Relaxed surfaces of Cs2Ti9Pb5Bi6 (R-3m)

Miller indices refer to the conventional cell with roughly a = 5.8 Å, c = 60.4 Å. A slab's termination, or an adsorbate's site, needn't be the most stable one. Unless it was free, the lattice is the bulk crystal's, which may come from another functional.

A (11-26) slab (24 Bi, 8 Cs, 20 Pb and 36 Ti atoms, net moment 13.9 μB), relaxed in r2SCAN+rVV10 with the first 38 atoms held:
88
Lattice="10.0953 0 0 3.3651 20.9879 0 0 0 30.2713" pbc="T T F"
Bi 1.683 1.271 12.941
Bi 8.413 1.257 12.937
Pb 6.73 12.191 13.064
Pb 10.095 12.19 13.064
Cs 5.048 2.876 13.405
Pb 3.365 14.513 13.736
Ti 8.413 14.513 13.736
Ti 5.888 19.582 13.682
Ti 10.936 19.581 13.686
Ti 5.89 9.446 13.786
Ti 10.938 9.445 13.789
Cs 8.413 5.163 14.066
Pb 6.73 16.837 14.407
Pb 10.095 16.836 14.407
Bi 1.683 6.768 14.53
Bi 5.048 6.782 14.534
Bi 3.365 19.024 15.04
Ti 5.889 14.109 15.136
Ti 10.937 14.109 15.136
Ti 8.415 19.177 15.084
Ti 3.363 9.041 15.187
Bi 8.413 9.194 15.232
Bi 3.365 0.447 15.737
Bi 6.73 0.462 15.741
Pb 5.048 11.381 15.864
Pb 11.778 11.381 15.864
Cs 10.095 2.067 16.205
Ti 3.365 13.704 16.535
Pb 8.413 13.704 16.535
Ti 5.888 18.772 16.485
Ti 10.936 18.773 16.482
Ti 5.89 8.635 16.589
Ti 10.938 8.636 16.585
Cs 3.365 4.353 16.866
Pb 5.048 16.027 17.207
Pb 11.778 16.027 17.207
Bi 6.73 5.958 17.33
Bi 10.095 5.973 17.334
Cs 8.407 7.128 8.238
Ti 10.821 11.066 8.478
Bi 1.844 8.539 8.562
Bi 5.003 8.827 8.63
Ti 3.289 10.766 9.705
Bi 8.353 10.841 9.683
Ti 10.859 15.765 9.856
Pb 11.7 13.119 10.132
Pb 4.921 13.024 10.476
Ti 5.821 10.309 10.932
Cs 3.288 6.089 11.021
Ti 10.91 10.232 10.979
Ti 3.288 15.363 11.005
Pb 8.334 15.351 10.975
Ti 5.881 20.243 11.206
Pb 5.007 17.58 11.557
Pb 11.752 17.769 11.594
Bi 6.679 7.599 11.671
Bi 10.058 7.581 11.724
Ti 5.879 14.949 12.343
Ti 10.922 14.943 12.335
Bi 8.427 19.836 12.267
Ti 8.379 9.831 12.41
Bi 3.35 9.997 12.431
Ti 3.359 19.958 12.399
Bi 8.422 18.227 17.822
Ti 8.397 8.25 17.877
Ti 5.883 13.28 17.935
Ti 10.94 13.281 17.932
Ti 3.398 18.395 17.869
Bi 3.351 8.398 18.001
Pb 10.001 10.623 18.493
Bi 5.122 20.638 18.611
Bi 11.806 20.634 18.553
Pb 6.738 10.531 18.846
Ti 5.85 7.906 19.077
Cs 5.162 1.188 19.241
Pb 3.298 12.868 19.299
Ti 8.358 12.912 19.275
Ti 5.926 17.919 19.308
Ti 10.943 17.985 19.283
Pb 10.114 15.065 19.978
Pb 6.718 15.244 20.029
Ti 5.828 12.621 20.464
Ti 8.456 17.446 20.545
Bi 3.402 17.373 20.582
Bi 6.756 19.494 21.528
Ti 10.99 17.067 21.725
Bi 9.916 19.626 21.719
Cs 10.057 0.09 22.036
